Relaxed structures: Pbcn W2C(010) on Cmc21 Zn2PN3(100)

1 cell of W2C(010) on 1 of Zn2PN3(100), with [100] along [001]; the film is strained by +4.7% and +4.6% in the plane and −4.4% along its normal. The learned potential PET-MAD placed the film on the substrate, for up to three pairs of terminations. DFT then relaxed up to 6 Å on each side of the interface, with the rest of the substrate held and the rest of the film rigid, and the same atoms of each slab alone.

The interface (8 C, 24 N, 8 P, 16 W and 16 Zn atoms), relaxed in r2SCAN+rVV10:
72
Lattice="4.9199 0 0 0 5.4378 0 0 0 43.2" pbc="T T F"
N 1.987 1.644 7.244
N 4.447 3.795 7.245
Zn 0.092 1.952 7.33
Zn 2.554 3.486 7.332
N 4.109 0.652 8.613
P 2.394 0.882 8.594
P 4.854 4.558 8.595
N 1.65 4.788 8.614
N 1.997 1.648 9.972
N 4.457 3.79 9.972
Zn 0.005 1.855 10.195
Zn 2.465 3.583 10.195
Zn 2.457 0.866 11.745
Zn 4.915 4.571 11.745
N 4.45 1.066 11.949
N 1.99 4.371 11.949
P 4.857 1.851 13.293
N 1.639 2.075 13.293
N 4.099 3.363 13.293
P 2.397 3.587 13.293
N 4.45 1.066 14.637
N 1.99 4.371 14.637
Zn 2.459 0.866 14.827
Zn 4.919 4.572 14.827
Zn 4.919 1.853 16.413
Zn 2.459 3.584 16.413
N 1.99 1.653 16.603
N 4.45 3.785 16.603
N 4.099 0.644 17.947
P 2.397 0.868 17.947
P 4.857 4.57 17.947
N 1.639 4.794 17.947
N 1.988 1.65 19.298
N 4.447 3.784 19.294
Zn 4.919 1.856 19.469
Zn 2.459 3.577 19.461
Zn 2.447 0.865 21.085
Zn 4.908 4.569 21.077
N 4.446 1.069 21.234
N 1.984 4.361 21.222
P 4.838 1.825 22.597
N 1.619 2.091 22.648
N 4.085 3.348 22.629
P 2.378 3.615 22.589
N 4.384 0.967 23.879
N 1.979 4.501 23.862
Zn 2.372 1.047 24.288
Zn 4.779 4.379 24.267
C 0.988 2.649 25.762
W 4.7 1.082 25.944
W 2.143 4.271 25.943
W 2.339 1.731 27.128
W 4.5 3.616 27.099
C 0.965 5.389 27.235
C 3.436 2.683 28.666
W 4.767 0.887 28.806
W 2.098 4.48 28.801
W 2.166 1.796 30.107
W 4.703 3.56 30.111
C 3.433 5.397 30.135
C 0.974 2.679 31.636
W 4.618 0.88 31.657
W 2.254 4.476 31.659
W 2.275 1.768 33.02
W 4.591 3.585 33.018
C 0.973 5.395 33.061
W 4.807 0.909 34.615
C 3.431 2.678 34.566
W 2.058 4.445 34.615
W 2.169 1.548 35.718
W 4.693 3.803 35.717
C 3.436 5.398 36.01

The strained slab of Pbcn W2C(010) alone (8 C and 16 W atoms), relaxed in r2SCAN+rVV10:
24
Lattice="4.9199 0 0 0 5.4378 0 0 0 24" pbc="T T F"
C 0.983 2.647 6.864
W 4.619 1.056 7.163
W 2.266 4.238 7.164
W 2.34 1.711 8.245
W 4.545 3.583 8.245
C 0.983 5.366 8.266
C 3.442 2.648 9.789
W 4.781 0.808 9.858
W 2.104 4.487 9.858
W 2.169 1.745 11.215
W 4.716 3.549 11.214
C 3.443 5.367 11.242
C 0.982 2.649 12.739
W 4.625 0.85 12.76
W 2.262 4.446 12.763
W 2.282 1.738 14.123
W 4.599 3.555 14.121
C 0.98 5.365 14.165
W 4.814 0.879 15.719
C 3.439 2.648 15.669
W 2.066 4.415 15.719
W 2.177 1.518 16.822
W 4.701 3.773 16.82
C 3.443 5.368 17.113

The interface (8 C, 24 N, 8 P, 16 W and 16 Zn atoms), relaxed in r2SCAN+rVV10:
72
Lattice="4.9199 0 0 0 5.4378 0 0 0 43.2" pbc="T T F"
N 1.987 1.644 7.216
N 4.447 3.795 7.217
Zn 0.092 1.952 7.303
Zn 2.554 3.486 7.305
N 4.109 0.652 8.585
P 2.394 0.882 8.567
P 4.854 4.558 8.567
N 1.65 4.788 8.587
N 1.997 1.648 9.945
N 4.457 3.79 9.944
Zn 0.005 1.855 10.168
Zn 2.465 3.583 10.167
Zn 2.457 0.866 11.717
Zn 4.915 4.571 11.717
N 4.45 1.066 11.921
N 1.99 4.371 11.921
P 4.857 1.851 13.265
N 1.639 2.075 13.265
N 4.099 3.363 13.265
P 2.397 3.587 13.265
N 4.45 1.066 14.609
N 1.99 4.371 14.609
Zn 2.459 0.866 14.799
Zn 4.919 4.572 14.799
Zn 4.919 1.853 16.386
Zn 2.459 3.584 16.386
N 1.99 1.653 16.576
N 4.45 3.785 16.576
N 4.099 0.644 17.92
P 2.397 0.868 17.92
P 4.857 4.57 17.92
N 1.639 4.794 17.92
N 1.984 1.657 19.264
N 4.446 3.781 19.264
Zn 2.455 3.586 19.441
Zn 4.913 1.85 19.46
Zn 2.443 0.88 21.049
Zn 4.91 4.574 21.037
N 4.431 1.055 21.237
N 1.978 4.392 21.202
N 1.619 2.095 22.542
N 4.091 3.373 22.537
P 2.394 3.603 22.535
P 4.845 1.859 22.567
N 4.418 1.09 23.943
N 2.042 4.436 23.881
Zn 4.775 4.481 24.244
Zn 2.391 1.06 24.275
W 0.079 1.948 25.842
W 2.021 3.666 25.817
C 1.12 0.14 26.007
C 3.51 2.81 27.18
W 4.746 4.555 27.217
W 2.285 1.081 27.322
C 3.565 0.108 28.71
W 4.753 1.903 28.746
W 2.366 3.754 28.769
W 4.803 4.616 30.148
W 2.304 1.029 30.161
C 1.087 2.822 30.215
C 1.09 0.102 31.645
W 4.763 1.893 31.672
W 2.337 3.748 31.673
W 2.305 1.02 33.113
C 3.549 2.822 33.102
W 4.797 4.62 33.112
C 3.549 0.098 34.631
W 4.722 1.868 34.589
W 2.379 3.764 34.594
W 2.027 1.074 35.785
W 0.146 4.556 35.785
C 1.09 2.818 36.084

The strained slab of Pbcn W2C(010) alone (8 C and 16 W atoms), relaxed in r2SCAN+rVV10:
24
Lattice="4.9199 0 0 0 5.4378 0 0 0 24" pbc="T T F"
C 1.041 0.117 6.76
W 0.14 1.873 7.092
W 1.941 3.798 7.091
C 3.5 2.837 8.233
W 2.287 1.083 8.328
W 4.715 4.589 8.329
C 3.501 0.117 9.797
W 4.688 1.913 9.807
W 2.314 3.76 9.808
W 2.258 1.052 11.229
W 4.745 4.62 11.229
C 1.042 2.836 11.271
C 1.041 0.118 12.707
W 4.713 1.909 12.734
W 2.288 3.764 12.734
W 2.256 1.035 14.174
C 3.5 2.837 14.163
W 4.748 4.636 14.173
C 3.5 0.114 15.693
W 4.673 1.883 15.651
W 2.33 3.779 15.655
W 1.978 1.09 16.847
W 0.097 4.571 16.847
C 1.041 2.834 17.145
